Relaxed structures from a DFT study of Al substituting for Cu at the Σ5 (310)[001] symmetric tilt grain boundary in θ-CuAl2

They can include metastable forms and reference structures, such as a clean host or a free molecule. Learned potentials proposed many of the starting structures, and made any amorphous part.

A slab (113 Al and 55 Cu atoms), relaxed in r2SCAN with the first 28 atoms held:
168
Lattice="9.5995 0 0 -2.3999 9.4891 0 0 0 38.23" pbc="T T F"
Cu -1.171 4.779 16.171
Cu 1.175 4.779 16.171
Cu 3.628 4.779 16.171
Cu 5.974 4.779 16.171
Al 2.402 2.585 16.505
Al 7.201 2.585 16.505
Al 0.002 8.845 16.641
Al 4.801 8.845 16.641
Al 0.002 6.408 18.136
Al 4.801 6.408 18.136
Cu 1.198 1.093 18.152
Cu 3.605 1.093 18.152
Cu 5.998 1.093 18.152
Cu 8.405 1.093 18.152
Al 0.002 3.423 18.158
Al 4.801 3.423 18.158
Al 2.402 5.254 18.166
Al 7.201 5.254 18.166
Al 2.402 8.339 18.163
Al 7.201 8.339 18.163
Al 0.002 8.835 19.67
Al 4.801 8.835 19.67
Al 2.402 2.576 19.808
Al 7.201 2.576 19.808
Cu -1.171 4.767 20.154
Cu 1.176 4.767 20.154
Cu 3.628 4.767 20.154
Cu 5.975 4.767 20.154
Al 3.56 4.769 6.306
Al 2.423 0.108 6.512
Al 7.218 0.219 6.524
Al 0.036 6.902 6.593
Al 4.987 7.028 6.63
Cu -1.187 4.744 6.779
Cu 1.217 4.74 6.755
Cu 5.954 4.748 6.779
Al 2.438 8.755 7.143
Al 7.216 8.777 7.15
Al 0.008 2.621 7.178
Al 4.829 2.608 7.221
Al 2.402 6.346 8.301
Al 7.219 6.328 8.278
Al 2.403 3.228 8.367
Al 7.212 3.231 8.358
Cu 1.212 0.983 8.624
Cu 3.598 0.991 8.61
Cu 6.012 0.988 8.643
Cu 8.408 0.994 8.638
Al 0.033 5.054 9.003
Al 4.76 5.068 8.976
Al 0.007 8.256 8.977
Al 4.802 8.288 9.014
Al 0 2.615 10.175
Al 4.797 2.625 10.169
Al 2.394 8.941 10.28
Al 7.213 8.932 10.282
Cu -1.199 6.689 10.532
Cu 3.602 6.7 10.544
Cu 6.006 6.686 10.523
Cu 1.202 6.706 10.555
Al 7.201 4.448 10.769
Al 2.404 4.46 10.769
Al 2.406 1.236 10.877
Al 7.202 1.236 10.887
Al -0.004 5.128 12.146
Al 4.802 5.133 12.148
Al -0.002 8.329 12.113
Al 4.805 8.324 12.113
Cu 1.2 2.888 12.406
Cu 3.595 2.893 12.404
Cu 5.996 2.89 12.402
Cu 8.398 2.887 12.407
Al 0 0.636 12.686
Al 4.796 0.64 12.688
Al 2.404 6.978 12.779
Al 7.204 6.977 12.771
Al 2.395 4.548 13.941
Al 7.197 4.545 13.94
Al 2.397 1.351 14.059
Al 7.197 1.351 14.06
Cu -1.197 8.602 14.367
Cu 1.197 8.605 14.369
Cu 3.601 8.605 14.367
Cu 5.996 8.601 14.367
Al 0.002 6.341 14.542
Al 4.798 6.341 14.54
Al 0.001 3.156 14.63
Al 4.797 3.16 14.626
Al -0.001 0.769 15.909
Al 4.798 0.772 15.91
Al 2.399 6.985 15.891
Al 7.197 6.985 15.893
Al 0.001 0.748 20.406
Al 4.801 0.748 20.408
Al 2.401 6.971 20.433
Al 7.201 6.971 20.433
Al 0.005 3.137 21.676
Al 4.805 3.139 21.677
Al 0.002 6.32 21.791
Al 4.801 6.32 21.791
Cu -1.193 8.58 21.953
Cu 1.2 8.58 21.957
Cu 3.607 8.579 21.954
Cu 6 8.58 21.956
Al 2.404 1.327 22.243
Al 7.203 1.327 22.242
Al 2.401 4.529 22.381
Al 7.201 4.529 22.381
Al 0.006 0.616 23.629
Al 4.806 0.617 23.629
Al 2.409 6.954 23.566
Al 7.209 6.954 23.566
Cu 1.207 2.859 23.893
Cu 3.604 2.862 23.893
Cu 6.007 2.859 23.894
Cu 8.404 2.862 23.892
Al 0.006 5.106 24.183
Al 4.806 5.106 24.183
Al 0.004 8.297 24.217
Al 4.804 8.297 24.217
Al 2.41 1.218 25.432
Al 7.21 1.217 25.432
Al 2.408 4.423 25.536
Al 7.207 4.424 25.535
Cu -1.189 6.673 25.813
Cu 1.209 6.673 25.809
Cu 3.611 6.673 25.813
Cu 6.009 6.674 25.809
Al 2.411 8.913 26.048
Al 7.21 8.913 26.049
Al 0.009 2.602 26.123
Al 4.809 2.602 26.123
Al 0.012 5.011 27.339
Al 4.812 5.011 27.339
Al 0.014 8.228 27.45
Al 4.815 8.228 27.45
Cu 1.217 0.976 27.671
Cu 3.608 0.976 27.669
Cu 6.016 0.976 27.67
Cu 8.408 0.976 27.669
Al 2.409 3.209 27.944
Al 7.209 3.21 27.943
Al 2.408 6.375 28.047
Al 7.208 6.375 28.047
Al 0.009 2.524 29.246
Al 4.809 2.525 29.245
Al 2.415 8.835 29.19
Al 7.215 8.835 29.19
Cu -1.185 4.746 29.588
Cu 1.205 4.746 29.588
Cu 3.615 4.746 29.589
Cu 6.005 4.746 29.587
Al 2.412 0.629 29.93
Al 7.212 0.629 29.93
Al 0.008 6.981 29.864
Al 4.809 6.981 29.864
Al 2.409 6.387 31.027
Al 7.208 6.386 31.028
Al 2.414 3.049 31.088
Al 7.213 3.049 31.087
Cu -1.2 8.519 31.42
Cu 1.22 8.519 31.419
Cu 3.6 8.52 31.42
Cu 6.02 8.518 31.419
Al 0.01 1.197 31.632
Al 4.808 1.197 31.63
Al 0.015 3.911 31.703
Al 4.815 3.912 31.704

A slab (113 Al and 55 Cu atoms), relaxed in r2SCAN with the first 28 atoms held:
168
Lattice="9.5995 0 0 -2.3999 9.4891 0 0 0 38.23" pbc="T T F"
Cu -1.171 4.779 16.171
Cu 1.175 4.779 16.171
Cu 3.628 4.779 16.171
Cu 5.974 4.779 16.171
Al 2.402 2.585 16.505
Al 7.201 2.585 16.505
Al 0.002 8.845 16.641
Al 4.801 8.845 16.641
Al 0.002 6.408 18.136
Al 4.801 6.408 18.136
Cu 1.198 1.093 18.152
Cu 3.605 1.093 18.152
Cu 5.998 1.093 18.152
Cu 8.405 1.093 18.152
Al 0.002 3.423 18.158
Al 4.801 3.423 18.158
Al 2.402 5.254 18.166
Al 7.201 5.254 18.166
Al 2.402 8.339 18.163
Al 7.201 8.339 18.163
Al 0.002 8.835 19.67
Al 4.801 8.835 19.67
Al 2.402 2.576 19.808
Al 7.201 2.576 19.808
Cu -1.171 4.767 20.154
Cu 1.176 4.767 20.154
Cu 3.628 4.767 20.154
Cu 5.975 4.767 20.154
Al 7.24 6.63 5.676
Al 7.126 0.11 6.58
Al 0.128 7.003 6.628
Al 2.299 0.76 6.714
Al 4.727 6.911 6.652
Cu 6.005 4.743 6.752
Cu -1.14 4.759 6.771
Cu 1.23 4.708 6.877
Cu 3.614 4.712 6.891
Al 4.763 2.542 7.142
Al 2.203 8.902 7.077
Al 0.09 2.514 7.185
Al 7.294 8.854 7.163
Al 7.232 3.172 8.287
Al 2.406 6.41 8.267
Al 7.216 6.347 8.383
Al 2.398 3.149 8.459
Cu 8.422 0.956 8.599
Cu 5.985 0.979 8.664
Cu 3.572 1.003 8.778
Al 0.008 5.041 9.036
Al 4.82 5.043 9.041
Al 4.801 8.265 9.002
Al -0.029 8.364 8.997
Al 0.025 2.521 10.129
Al 4.797 2.612 10.201
Al 7.202 8.96 10.242
Al 2.402 8.932 10.311
Cu 1.211 6.688 10.517
Cu 3.604 6.695 10.535
Cu -1.187 6.723 10.556
Cu 6.013 6.694 10.561
Al 7.219 4.431 10.722
Al 2.42 4.46 10.816
Al 7.214 1.226 10.868
Al 2.383 1.254 10.895
Al 0.004 5.127 12.139
Al 0.021 8.321 12.113
Al 4.807 8.332 12.11
Al 4.818 5.129 12.152
Cu 1.199 2.884 12.405
Cu 3.61 2.89 12.443
Cu 6.008 2.884 12.411
Cu 8.4 2.888 12.384
Al -0.006 0.64 12.677
Al 4.802 0.639 12.713
Al 2.416 6.975 12.773
Al 7.209 6.979 12.777
Al 2.403 4.543 13.946
Al 7.203 4.541 13.939
Al 2.396 1.343 14.061
Al 7.204 1.351 14.063
Cu -1.195 8.603 14.358
Cu 1.199 8.593 14.374
Cu 3.608 8.599 14.371
Cu 6.001 8.601 14.367
Al 0 6.337 14.534
Al 4.803 6.343 14.547
Al 0 3.157 14.622
Al 4.806 3.152 14.643
Al -0.002 0.769 15.907
Al 4.801 0.765 15.911
Al 2.403 6.98 15.895
Al 7.202 6.985 15.892
Al 0.002 0.749 20.407
Al 4.803 0.746 20.407
Al 2.401 6.97 20.433
Al 7.2 6.971 20.433
Al 0.005 3.139 21.676
Al 4.805 3.137 21.674
Al 0.002 6.319 21.793
Al 4.801 6.32 21.792
Cu -1.193 8.579 21.953
Cu 1.199 8.579 21.956
Cu 3.606 8.578 21.955
Cu 5.999 8.58 21.957
Al 2.403 1.325 22.241
Al 7.202 1.325 22.242
Al 2.401 4.528 22.381
Al 7.2 4.528 22.38
Al 0.005 0.615 23.629
Al 4.805 0.615 23.628
Al 2.407 6.953 23.564
Al 7.208 6.953 23.564
Cu 1.207 2.858 23.893
Cu 3.603 2.86 23.89
Cu 6.006 2.858 23.892
Cu 8.403 2.861 23.891
Al 0.006 5.106 24.183
Al 4.806 5.106 24.182
Al 0.003 8.296 24.216
Al 4.803 8.295 24.217
Al 2.409 1.217 25.432
Al 7.208 1.216 25.432
Al 2.407 4.423 25.533
Al 7.207 4.423 25.534
Cu -1.19 6.673 25.812
Cu 1.208 6.673 25.808
Cu 3.61 6.672 25.812
Cu 6.007 6.672 25.808
Al 2.409 8.912 26.049
Al 7.209 8.911 26.049
Al 0.007 2.6 26.122
Al 4.807 2.599 26.122
Al 0.01 5.011 27.337
Al 4.81 5.011 27.337
Al 0.013 8.226 27.451
Al 4.813 8.226 27.45
Cu 1.215 0.974 27.67
Cu 3.607 0.975 27.669
Cu 6.015 0.974 27.671
Cu 8.406 0.975 27.669
Al 2.407 3.209 27.941
Al 7.207 3.209 27.941
Al 2.406 6.375 28.046
Al 7.206 6.374 28.046
Al 0.007 2.524 29.244
Al 4.807 2.523 29.245
Al 2.413 8.834 29.19
Al 7.213 8.834 29.19
Cu -1.187 4.745 29.586
Cu 1.203 4.746 29.585
Cu 3.612 4.745 29.586
Cu 6.003 4.745 29.585
Al 2.41 0.626 29.931
Al 7.209 0.627 29.931
Al 0.007 6.979 29.865
Al 4.806 6.979 29.863
Al 2.407 6.382 31.032
Al 7.207 6.383 31.029
Al 2.411 3.048 31.085
Al 7.212 3.048 31.086
Cu -1.203 8.517 31.42
Cu 1.219 8.515 31.42
Cu 3.597 8.516 31.42
Cu 6.018 8.516 31.418
Al 0.005 1.196 31.629
Al 4.806 1.194 31.63
Al 0.013 3.912 31.701
Al 4.812 3.912 31.701

A slab (112 Al and 56 Cu atoms), relaxed in r2SCAN with the first 28 atoms held:
168
Lattice="9.5995 0 0 -2.3999 9.4891 0 0 0 38.23" pbc="T T F"
Cu -1.171 4.779 16.171
Cu 1.175 4.779 16.171
Cu 3.628 4.779 16.171
Cu 5.974 4.779 16.171
Al 2.402 2.585 16.505
Al 7.201 2.585 16.505
Al 0.002 8.845 16.641
Al 4.801 8.845 16.641
Al 0.002 6.408 18.136
Al 4.801 6.408 18.136
Cu 1.198 1.093 18.152
Cu 3.605 1.093 18.152
Cu 5.998 1.093 18.152
Cu 8.405 1.093 18.152
Al 0.002 3.423 18.158
Al 4.801 3.423 18.158
Al 2.402 5.254 18.166
Al 7.201 5.254 18.166
Al 2.402 8.339 18.163
Al 7.201 8.339 18.163
Al 0.002 8.835 19.67
Al 4.801 8.835 19.67
Al 2.402 2.576 19.808
Al 7.201 2.576 19.808
Cu -1.171 4.767 20.154
Cu 1.176 4.767 20.154
Cu 3.628 4.767 20.154
Cu 5.975 4.767 20.154
Al 7.226 6.661 5.719
Al 7.105 0.115 6.612
Al 4.735 6.935 6.726
Al 0.079 7.067 6.737
Al 2.262 0.727 6.756
Cu -1.149 4.799 6.808
Cu 5.996 4.764 6.782
Cu 1.216 4.747 6.916
Cu 3.605 4.731 6.924
Al 2.185 8.918 7.114
Al 0.087 2.549 7.199
Al 4.755 2.562 7.168
Al 7.255 8.85 7.278
Al 7.224 3.193 8.3
Al 2.404 6.435 8.292
Al 7.204 6.365 8.435
Al 2.385 3.161 8.474
Cu 8.396 1.014 8.581
Cu 5.97 0.99 8.684
Cu 3.563 1.025 8.794
Al -0.004 5.039 9.076
Al 4.816 5.054 9.071
Al 4.88 8.317 9.082
Al -0.145 8.457 9.117
Al 0.029 2.489 10.13
Al 4.801 2.618 10.215
Cu 7.173 8.965 10.206
Al 2.395 8.934 10.298
Cu 1.199 6.706 10.521
Cu 3.601 6.712 10.543
Cu -1.203 6.711 10.598
Cu 6.007 6.67 10.606
Al 7.217 4.429 10.742
Al 2.414 4.475 10.833
Al 7.244 1.214 10.859
Al 2.375 1.255 10.905
Al -0.005 8.32 12.112
Al 4.816 8.324 12.111
Al 0 5.126 12.153
Al 4.811 5.12 12.167
Cu 1.197 2.879 12.406
Cu 3.611 2.884 12.449
Cu 6.013 2.869 12.415
Cu 8.405 2.88 12.39
Al 0 0.591 12.567
Al 4.802 0.633 12.71
Al 2.409 6.978 12.777
Al 7.203 6.967 12.796
Al 2.404 4.54 13.947
Al 7.204 4.527 13.947
Al 2.38 1.338 14.055
Al 7.222 1.342 14.054
Cu -1.2 8.61 14.354
Cu 1.196 8.594 14.371
Cu 3.607 8.6 14.369
Cu 6.004 8.61 14.359
Al 0 6.341 14.543
Al 4.808 3.145 14.649
Al 0.002 3.152 14.624
Al 4.804 6.348 14.554
Al -0.002 0.768 15.909
Al 4.8 0.765 15.91
Al 2.402 6.983 15.897
Al 7.202 6.987 15.888
Al 0.002 0.749 20.408
Al 4.803 0.745 20.408
Al 2.403 6.97 20.435
Al 7.2 6.971 20.433
Al 0.005 3.139 21.676
Al 4.805 3.137 21.674
Al 0.003 6.318 21.794
Al 4.801 6.319 21.793
Cu -1.193 8.579 21.953
Cu 1.199 8.579 21.957
Cu 3.607 8.578 21.956
Cu 6 8.579 21.957
Al 2.404 1.325 22.241
Al 7.204 1.325 22.241
Al 2.401 4.528 22.381
Al 7.2 4.528 22.38
Al 0.006 0.615 23.63
Al 4.806 0.614 23.629
Al 2.408 6.953 23.564
Al 7.209 6.953 23.564
Cu 1.207 2.857 23.893
Cu 3.604 2.86 23.89
Cu 6.007 2.857 23.892
Cu 8.403 2.86 23.89
Al 0.006 5.106 24.183
Al 4.806 5.105 24.182
Al 0.004 8.295 24.217
Al 4.804 8.295 24.217
Al 2.41 1.217 25.433
Al 7.21 1.216 25.432
Al 2.408 4.423 25.532
Al 7.207 4.423 25.534
Cu -1.189 6.673 25.812
Cu 1.209 6.673 25.808
Cu 3.611 6.672 25.812
Cu 6.008 6.672 25.808
Al 2.41 8.911 26.05
Al 7.21 8.911 26.049
Al 0.008 2.6 26.122
Al 4.807 2.599 26.121
Al 0.011 5.011 27.337
Al 4.811 5.01 27.336
Al 0.014 8.225 27.452
Al 4.814 8.225 27.451
Cu 1.216 0.974 27.671
Cu 3.607 0.974 27.67
Cu 6.016 0.974 27.671
Cu 8.407 0.974 27.669
Al 2.409 3.208 27.94
Al 7.208 3.208 27.94
Al 2.408 6.374 28.046
Al 7.207 6.374 28.046
Al 0.008 2.523 29.244
Al 4.808 2.523 29.244
Al 2.414 8.833 29.191
Al 7.214 8.833 29.19
Cu -1.186 4.745 29.586
Cu 1.204 4.745 29.585
Cu 3.613 4.745 29.585
Cu 6.004 4.745 29.585
Al 2.411 0.625 29.932
Al 7.211 0.626 29.931
Al 0.008 6.979 29.866
Al 4.808 6.978 29.864
Al 2.408 6.381 31.032
Al 7.208 6.382 31.031
Al 2.413 3.047 31.085
Al 7.213 3.047 31.085
Cu -1.201 8.515 31.421
Cu 1.22 8.514 31.421
Cu 3.599 8.515 31.42
Cu 6.02 8.515 31.419
Al 0.006 1.194 31.629
Al 4.808 1.194 31.63
Al 0.014 3.912 31.701
Al 4.813 3.912 31.701

A slab (113 Al and 55 Cu atoms), relaxed in r2SCAN with the first 28 atoms held:
168
Lattice="9.5995 0 0 -2.3999 9.4891 0 0 0 38.23" pbc="T T F"
Cu -1.171 4.779 16.171
Cu 1.175 4.779 16.171
Cu 3.628 4.779 16.171
Cu 5.974 4.779 16.171
Al 2.402 2.585 16.505
Al 7.201 2.585 16.505
Al 0.002 8.845 16.641
Al 4.801 8.845 16.641
Al 0.002 6.408 18.136
Al 4.801 6.408 18.136
Cu 1.198 1.093 18.152
Cu 3.605 1.093 18.152
Cu 5.998 1.093 18.152
Cu 8.405 1.093 18.152
Al 0.002 3.423 18.158
Al 4.801 3.423 18.158
Al 2.402 5.254 18.166
Al 7.201 5.254 18.166
Al 2.402 8.339 18.163
Al 7.201 8.339 18.163
Al 0.002 8.835 19.67
Al 4.801 8.835 19.67
Al 2.402 2.576 19.808
Al 7.201 2.576 19.808
Cu -1.171 4.767 20.154
Cu 1.176 4.767 20.154
Cu 3.628 4.767 20.154
Cu 5.975 4.767 20.154
Al 2.411 0.14 6.516
Al 7.21 0.141 6.516
Al 0.006 6.915 6.588
Al 4.807 6.915 6.589
Cu -1.179 4.747 6.791
Cu 1.201 4.748 6.789
Cu 3.621 4.747 6.791
Cu 6.001 4.748 6.789
Al 2.412 8.762 7.138
Al 7.212 8.762 7.138
Al 0.011 2.615 7.182
Al 4.811 2.616 7.182
Al 2.409 3.213 8.347
Al 7.209 3.213 8.348
Al 2.412 6.341 8.286
Al 7.212 6.341 8.286
Cu 1.214 0.978 8.628
Cu 3.604 0.977 8.627
Cu 6.013 0.978 8.628
Cu 8.404 0.977 8.627
Al 0.015 5.064 9.021
Al 4.815 5.065 9.021
Al 0.011 8.246 8.975
Al 4.81 8.246 8.975
Al 0.003 2.603 10.166
Al 4.803 2.603 10.166
Al 2.41 8.93 10.277
Al 7.21 8.93 10.276
Cu -1.19 6.697 10.546
Cu 1.216 6.697 10.547
Cu 3.609 6.697 10.546
Cu 6.016 6.697 10.547
Al 2.412 4.45 10.758
Al 7.211 4.45 10.758
Al 2.405 1.224 10.88
Al 7.205 1.224 10.88
Al 0.007 5.127 12.141
Al 4.806 5.127 12.141
Al 0.008 8.323 12.115
Al 4.808 8.323 12.115
Cu 1.205 2.885 12.4
Cu 3.602 2.885 12.403
Cu 6.005 2.884 12.4
Cu 8.402 2.885 12.404
Al 0.004 0.637 12.689
Al 4.804 0.637 12.689
Al 2.411 6.973 12.778
Al 7.211 6.973 12.778
Al 2.4 4.539 13.943
Al 7.199 4.539 13.943
Al 7.202 1.35 14.066
Al 2.402 1.35 14.065
Cu -1.194 8.601 14.369
Cu 1.201 8.599 14.368
Cu 3.606 8.601 14.37
Cu 6 8.599 14.368
Al 0.002 6.338 14.539
Al 4.802 6.338 14.539
Al 0.002 3.155 14.627
Al 4.802 3.155 14.628
Al -0.001 0.77 15.908
Al 4.799 0.77 15.908
Al 2.401 6.983 15.892
Al 7.202 6.983 15.893
Al 0 0.749 20.406
Al 4.8 0.752 20.406
Al 2.399 6.972 20.433
Al 7.2 6.973 20.434
Al 0 3.138 21.679
Al 4.804 3.14 21.68
Al 0.001 6.32 21.791
Al 4.801 6.321 21.794
Cu 3.604 8.583 21.948
Cu -1.195 8.581 21.954
Cu 1.196 8.584 21.954
Cu 5.998 8.583 21.956
Al 2.399 1.33 22.244
Al 7.201 1.329 22.246
Al 2.398 4.527 22.381
Al 7.197 4.526 22.381
Al 0.003 0.617 23.632
Al 4.802 0.615 23.63
Al 2.402 6.959 23.556
Al 7.203 6.957 23.562
Cu 1.202 2.859 23.894
Cu 3.601 2.86 23.895
Cu 6.003 2.857 23.898
Cu 8.4 2.864 23.901
Al -0.006 5.106 24.181
Al 4.804 5.104 24.185
Al -0.002 8.304 24.215
Al 4.801 8.302 24.21
Al 2.405 1.221 25.439
Al 7.212 1.214 25.437
Al 2.398 4.432 25.521
Al 7.203 4.418 25.55
Cu -1.199 6.674 25.811
Cu 1.194 6.677 25.791
Cu 3.604 6.679 25.8
Cu 6.006 6.684 25.807
Al 2.406 8.912 26.046
Al 0.005 2.607 26.131
Al 4.807 2.591 26.128
Al 7.205 8.918 26.05
Al 0.01 5.013 27.348
Al 4.823 5.012 27.287
Al 0.005 8.224 27.449
Al 4.809 8.223 27.452
Cu 1.21 0.964 27.685
Cu 3.607 0.971 27.683
Cu 6.02 0.956 27.669
Cu 8.406 0.98 27.681
Al 2.39 3.175 27.896
Al 7.196 3.212 27.968
Al 2.365 6.439 28.008
Al 7.194 6.379 28.056
Al 2.406 8.848 29.235
Al 7.202 8.841 29.215
Al 4.861 2.413 29.311
Al 0.018 2.544 29.254
Cu 5.976 4.744 29.627
Cu -1.187 4.767 29.598
Cu 1.238 4.755 29.604
Al 3.614 4.733 29.681
Al 2.399 0.653 29.943
Al -0.003 7.005 29.863
Al 4.823 7.078 29.906
Al 7.21 0.636 29.954
Al 7.205 6.415 31.037
Al 7.248 3.043 31.093
Al 2.342 6.455 31.132
Al 2.361 2.972 31.298
Cu -1.212 8.549 31.441
Cu 1.188 8.549 31.449
Cu 3.596 8.526 31.482
Cu 6.022 8.559 31.476
Al 4.82 1.149 31.722
Al -0.012 1.238 31.655
Al 0.007 3.981 31.717
Al 4.847 3.782 31.845

A slab (112 Al and 56 Cu atoms), relaxed in r2SCAN with the first 28 atoms held:
168
Lattice="9.5995 0 0 -2.3999 9.4891 0 0 0 38.23" pbc="T T F"
Cu -1.171 4.779 16.171
Cu 1.175 4.779 16.171
Cu 3.628 4.779 16.171
Cu 5.974 4.779 16.171
Al 2.402 2.585 16.505
Al 7.201 2.585 16.505
Al 0.002 8.845 16.641
Al 4.801 8.845 16.641
Al 0.002 6.408 18.136
Al 4.801 6.408 18.136
Cu 1.198 1.093 18.152
Cu 3.605 1.093 18.152
Cu 5.998 1.093 18.152
Cu 8.405 1.093 18.152
Al 0.002 3.423 18.158
Al 4.801 3.423 18.158
Al 2.402 5.254 18.166
Al 7.201 5.254 18.166
Al 2.402 8.339 18.163
Al 7.201 8.339 18.163
Al 0.002 8.835 19.67
Al 4.801 8.835 19.67
Al 2.402 2.576 19.808
Al 7.201 2.576 19.808
Cu -1.171 4.767 20.154
Cu 1.176 4.767 20.154
Cu 3.628 4.767 20.154
Cu 5.975 4.767 20.154
Al 2.408 0.139 6.515
Al 7.204 0.144 6.514
Al 0.012 6.913 6.585
Al 4.806 6.914 6.586
Cu -1.179 4.747 6.789
Cu 1.201 4.744 6.783
Cu 3.623 4.744 6.785
Cu 6.002 4.747 6.785
Al 2.408 8.759 7.139
Al 7.207 8.764 7.134
Al 0.007 2.613 7.178
Al 4.812 2.61 7.173
Al 2.408 3.211 8.339
Al 7.206 3.212 8.346
Al 2.414 6.335 8.284
Al 7.212 6.343 8.282
Cu 1.211 0.977 8.626
Cu 3.602 0.977 8.626
Cu 6.011 0.976 8.627
Cu 8.401 0.977 8.627
Al 0.015 5.063 9.018
Al 4.815 5.065 9.017
Al 0.008 8.245 8.973
Al 4.809 8.245 8.974
Al 0.002 2.603 10.164
Al 4.803 2.603 10.163
Al 2.408 8.93 10.275
Al 7.208 8.928 10.273
Cu -1.191 6.694 10.543
Cu 1.216 6.697 10.545
Cu 3.609 6.697 10.547
Cu 6.015 6.695 10.544
Al 7.209 4.449 10.757
Al 2.412 4.45 10.753
Al 2.404 1.223 10.879
Al 7.204 1.226 10.878
Al 0.006 5.127 12.139
Al 4.806 5.127 12.141
Al 0.007 8.322 12.114
Al 4.808 8.323 12.114
Cu 1.205 2.885 12.398
Cu 3.601 2.885 12.401
Cu 6.004 2.886 12.399
Cu 8.401 2.885 12.402
Al 0.004 0.637 12.687
Al 4.803 0.638 12.688
Al 2.41 6.974 12.777
Al 7.211 6.973 12.776
Al 2.399 4.539 13.942
Al 7.199 4.54 13.942
Al 2.402 1.351 14.063
Al 7.202 1.351 14.063
Cu -1.193 8.601 14.368
Cu 1.201 8.6 14.367
Cu 3.606 8.602 14.368
Cu 6.001 8.6 14.367
Al 0.002 6.338 14.54
Al 4.802 6.339 14.54
Al 0.002 3.155 14.626
Al 4.802 3.156 14.626
Al -0.001 0.77 15.908
Al 4.799 0.77 15.908
Al 2.401 6.984 15.892
Al 7.201 6.984 15.892
Al 0.001 0.748 20.407
Al 4.801 0.748 20.407
Al 2.4 6.972 20.433
Al 7.2 6.972 20.434
Al 0.005 3.139 21.677
Al 4.805 3.139 21.677
Al 0.002 6.321 21.791
Al 4.801 6.321 21.791
Cu -1.194 8.581 21.954
Cu 1.199 8.581 21.957
Cu 3.606 8.581 21.954
Cu 5.999 8.581 21.957
Al 2.403 1.328 22.244
Al 7.203 1.328 22.244
Al 2.401 4.53 22.381
Al 7.201 4.53 22.381
Al 0.006 0.617 23.631
Al 4.805 0.617 23.631
Al 2.408 6.955 23.565
Al 7.208 6.955 23.565
Cu 1.207 2.861 23.894
Cu 3.604 2.863 23.893
Cu 6.007 2.861 23.894
Cu 8.404 2.863 23.893
Al 0.006 5.108 24.184
Al 4.806 5.108 24.183
Al 0.004 8.298 24.217
Al 4.803 8.298 24.217
Al 2.41 1.219 25.433
Al 7.21 1.219 25.433
Al 2.407 4.425 25.536
Al 7.207 4.425 25.536
Cu -1.189 6.675 25.813
Cu 1.209 6.675 25.809
Cu 3.611 6.675 25.813
Cu 6.008 6.675 25.809
Al 0.008 2.603 26.124
Al 4.808 2.603 26.124
Al 2.41 8.915 26.05
Al 7.21 8.915 26.05
Al 0.011 5.013 27.339
Al 4.811 5.013 27.339
Al 0.014 8.23 27.452
Al 4.813 8.229 27.452
Cu 1.216 0.978 27.672
Cu 3.608 0.978 27.67
Cu 6.016 0.978 27.672
Cu 8.408 0.978 27.67
Al 2.408 3.212 27.944
Al 7.208 3.212 27.944
Al 2.408 6.377 28.048
Al 7.207 6.377 28.048
Al 0.008 2.527 29.246
Al 4.808 2.527 29.246
Al 2.414 8.837 29.191
Al 7.214 8.837 29.191
Cu -1.186 4.748 29.589
Cu 1.205 4.748 29.588
Cu 3.614 4.748 29.589
Cu 6.004 4.748 29.588
Al 2.411 0.631 29.932
Al 7.211 0.631 29.932
Al 0.007 6.982 29.866
Al 4.807 6.982 29.866
Al 2.407 6.386 31.032
Al 7.207 6.386 31.032
Al 2.413 3.051 31.089
Al 7.213 3.051 31.09
Cu -1.201 8.52 31.421
Cu 1.219 8.519 31.42
Cu 3.598 8.52 31.421
Cu 6.019 8.519 31.42
Al 0.007 1.198 31.631
Al 4.807 1.198 31.631
Al 0.015 3.915 31.705
Al 4.814 3.915 31.705
